Relaxed surfaces of TiNb3O6 (R-3)

Miller indices refer to the conventional cell with roughly a = 8.0 Å, c = 14.5 Å. A slab's termination, or an adsorbate's site, needn't be the most stable one. Unless it was free, the lattice is the bulk crystal's, which may come from another functional.

A (10-11) slab with O2 beyond the crystal's formula (Nb24O50Ti8), relaxed in r2SCAN:
82
Lattice="6.6354 0 0 -2.8272 12.7126 0 0 0 28.0477" pbc="T T F"
O 3.87 3.363 7.36
O 1.622 5.897 8.339
O 3.523 12.12 8.347
O 1.412 9.922 8.815
Ti 4.271 3.225 8.917
O -0.348 3.645 8.867
Nb -0.135 5.654 8.983
Nb 1.732 12.016 9.089
O -0.36 7.676 9.316
O 4.434 1.312 9.374
Ti -0.322 9.532 9.52
O 4.458 5.247 9.685
O -0.282 11.594 9.726
O 4.442 9.793 9.83
O 2.517 3.447 9.895
Nb 2.326 5.477 10.127
Nb -2.391 11.86 10.118
Nb 0.661 3.25 10.536
Nb 2.537 9.72 10.575
O 0.6 1.136 10.707
O 2.405 7.493 10.741
Nb 5.14 0.953 11.248
O 0.436 9.451 11.236
O 5.287 3.132 11.281
Nb 0.337 7.201 11.271
Nb 5.172 5.058 11.664
Nb 0.591 11.536 11.691
O 3.247 0.861 12.028
O -1.565 7.173 12.009
O 3.141 5.355 12.195
O -1.527 11.758 12.214
O 1.341 2.929 12.55
O 3.213 9.308 12.53
Ti 1.48 1.063 12.64
Ti 3.321 7.44 12.601
Nb 1.178 4.936 12.749
Nb 3.158 11.353 12.754
O 6.102 0.74 13.121
O 1.27 7.037 13.096
O -0.759 4.826 13.559
O 1.236 11.196 13.593
O 1.74 0.843 14.489
O 3.553 7.186 14.455
O 1.515 4.929 14.927
O 3.52 11.345 14.951
Nb 6.439 0.733 15.299
Nb 1.631 7.029 15.294
Ti -0.499 4.606 15.407
Ti 1.468 10.942 15.447
O -0.36 2.74 15.498
O 1.576 9.074 15.518
O -0.319 6.624 15.833
O 4.476 0.314 15.852
O 4.369 4.808 16.02
O -0.281 11.209 16.038
Nb 2.445 0.611 16.384
Nb 4.199 6.846 16.357
O 2.329 2.537 16.767
Nb 2.476 4.717 16.799
O 4.353 8.931 16.812
Nb -2.183 11.181 16.777
O 0.381 4.533 17.34
O 2.385 10.889 17.306
Nb 0.32 2.419 17.512
Nb 2.252 8.662 17.473
Nb 5.291 0.192 17.92
Nb 0.545 6.522 17.93
O 5.099 2.223 18.152
O 0.347 8.589 18.218
O 5.071 6.788 18.322
O 3.158 0.423 18.363
Ti -1.524 8.85 18.527
O 3.183 4.358 18.674
O -1.486 10.706 18.732
Nb 3.057 6.366 18.958
Nb 1.116 0.015 19.065
Ti 3.346 2.444 19.131
O 1.329 2.024 19.181
O 3.377 8.459 19.232
O 1.267 6.262 19.701
O 3.167 12.485 19.709
O 3.747 2.306 20.688

A (10-11) slab with Nb2Ti2O8 beyond the crystal's formula (Nb26O56Ti10), relaxed in r2SCAN:
92
Lattice="6.6354 0 0 2.8272 12.7126 0 0 0 30.8849" pbc="T T F"
O 5.053 12.258 7.231
O 8.085 11.768 7.603
Ti 3.365 11.834 7.982
Nb 6.389 11.211 8.171
O 4.057 10.296 8.465
O 6.825 9.461 8.764
O 3.368 12.632 9.634
O 5.373 6.196 9.753
O 6.151 11.591 10.033
O 1.458 4.821 10.211
Nb 6.031 4.542 10.508
Nb 4.082 10.837 10.54
Ti 7.09 9.433 10.621
O 4.129 3.786 10.753
O 8.831 10.164 10.76
Ti 2.356 3.287 10.928
O 6.958 2.725 11.143
O 5.107 9.132 11.081
O 2.563 1.42 11.178
O 7.402 7.729 11.208
Nb 5.421 6.975 11.532
Nb 0.668 0.633 11.598
Nb 1.348 5.956 11.992
Nb 6.057 12.354 11.993
O 5.357 0.163 12.131
O 3.485 6.514 12.128
O 6.878 10.442 12.439
O 2.19 4.031 12.651
Nb 4.331 4.659 12.711
Nb 9.017 10.971 12.694
Nb 6.806 3.574 13.104
Nb 4.941 9.949 13.071
O 4.913 2.826 13.437
O 3.009 9.171 13.425
O 0.548 1.455 13.57
O 5.302 7.849 13.595
O 3.409 0.431 13.908
O 1.553 6.754 13.915
Ti 5.17 1.058 14.048
Ti 3.312 7.441 14.049
Nb 6.268 6.104 14.158
Nb 4.327 12.423 14.151
O 4.234 5.601 14.544
O 8.91 11.934 14.525
O 6.971 4.288 15.004
O 5.079 10.639 14.987
O 5.319 1.381 15.881
O 3.403 7.743 15.898
O 1.42 0.069 16.341
O 6.207 6.448 16.36
Nb 4.154 5.959 16.734
Nb 8.849 12.278 16.727
Ti 7.12 4.611 16.837
Ti 5.169 10.941 16.836
O 2.245 5.238 16.977
O 6.929 11.628 16.97
O 5.106 4.214 17.315
O 3.179 10.533 17.29
O 0.741 2.843 17.448
O 5.473 9.211 17.459
Nb 5.483 2.096 17.781
Nb 3.54 8.433 17.814
Nb 1.323 1.01 18.174
O 3.465 1.639 18.234
Nb 6.1 7.411 18.191
O 8.239 7.94 18.446
O 6.933 5.506 18.754
O 4.996 11.868 18.757
Nb 2.424 6.028 18.892
Nb 7.134 12.426 18.893
Nb 4.987 5.036 19.287
Nb 3.06 11.407 19.353
O 5.331 2.945 19.742
O 3.091 4.249 19.707
O 7.715 10.653 19.677
O 3.375 9.25 19.804
Ti 3.298 2.383 19.956
O 1.525 1.883 20.132
O 6.286 8.217 20.125
Nb 4.399 7.545 20.345
Ti 8.027 8.949 20.263
Nb 6.258 1.127 20.377
O 4.196 0.848 20.674
O 2.331 6.791 20.852
O 3.108 12.186 21.132
O 5.114 5.75 21.251
O 8.292 8.92 22.121
O 4.425 8.086 22.42
Nb 2.093 7.171 22.713
Ti 5.116 6.548 22.903
O 7.031 6.614 23.282
O 3.428 6.124 23.654

A (10-11) slab with Nb2Ti2O8 beyond the crystal's formula (Nb26O56Ti10, net moment 2 μB), relaxed in r2SCAN:
92
Lattice="6.6354 0 0 2.8272 12.7126 0 0 0 30.8849" pbc="T T F"
O 5.155 12.292 7.299
O 8.256 11.811 7.398
Ti 3.437 11.845 7.972
Nb 6.582 11.314 8.1
O 3.925 10.277 8.484
O 6.979 9.509 8.772
O 3.391 12.617 9.655
O 5.37 6.18 9.751
O 6.109 11.451 10.082
O 1.465 4.808 10.215
Nb 6.034 4.531 10.504
Nb 4.08 10.812 10.543
Ti 7.058 9.463 10.568
O 4.129 3.777 10.752
O 8.808 10.181 10.808
Ti 2.356 3.272 10.933
O 6.97 2.716 11.146
O 5.095 9.108 11.099
O 2.573 1.398 11.166
O 7.387 7.733 11.199
Nb 5.43 6.967 11.525
Nb 0.678 0.619 11.6
Nb 1.347 5.965 11.978
Nb 6.061 12.323 11.985
O 5.368 0.158 12.135
O 3.487 6.51 12.125
O 6.869 10.451 12.51
O 2.191 4.02 12.646
Nb 4.332 4.649 12.707
Nb 9.014 10.962 12.707
Nb 6.809 3.565 13.105
Nb 4.955 9.942 13.087
O 4.918 2.811 13.427
O 3.005 9.165 13.437
O 0.561 1.452 13.573
O 5.3 7.832 13.6
O 3.413 0.428 13.911
O 1.558 6.737 13.909
Ti 5.175 1.042 14.042
Ti 3.319 7.434 14.032
Nb 6.271 6.091 14.154
Nb 4.335 12.425 14.163
O 4.236 5.584 14.538
O 8.912 11.941 14.536
O 6.971 4.278 15.007
O 5.07 10.643 15.003
O 5.319 1.392 15.878
O 3.412 7.739 15.882
O 1.418 0.085 16.347
O 6.205 6.441 16.349
Nb 4.146 5.957 16.722
Nb 8.846 12.291 16.731
Ti 7.114 4.627 16.843
Ti 5.162 10.948 16.853
O 2.241 5.241 16.973
O 6.923 11.645 16.975
O 5.093 4.217 17.312
O 3.181 10.55 17.285
O 5.477 9.217 17.448
O 0.736 2.858 17.458
Nb 5.481 2.104 17.78
Nb 3.527 8.439 17.798
Nb 1.323 1.02 18.178
O 3.464 1.649 18.239
Nb 6.103 7.42 18.178
O 8.248 7.931 18.375
O 6.922 5.511 18.75
O 4.994 11.872 18.76
Nb 2.42 6.059 18.9
Nb 7.135 12.417 18.907
Nb 4.976 5.05 19.285
Nb 3.052 11.415 19.36
O 5.32 2.953 19.739
O 3.081 4.272 19.719
O 7.729 10.649 19.686
O 3.387 9.274 19.786
Ti 3.298 2.397 19.952
O 1.526 1.893 20.133
O 6.309 8.201 20.077
Nb 4.401 7.57 20.342
Ti 8.059 8.918 20.317
Nb 6.256 1.138 20.381
O 4.189 0.861 20.67
O 2.372 6.931 20.802
O 3.111 12.201 21.134
O 5.09 5.765 21.23
O 8.138 8.873 22.112
O 4.556 8.105 22.401
Nb 1.9 7.067 22.785
Ti 5.045 6.537 22.912
O 6.861 6.571 23.487
O 3.327 6.09 23.586
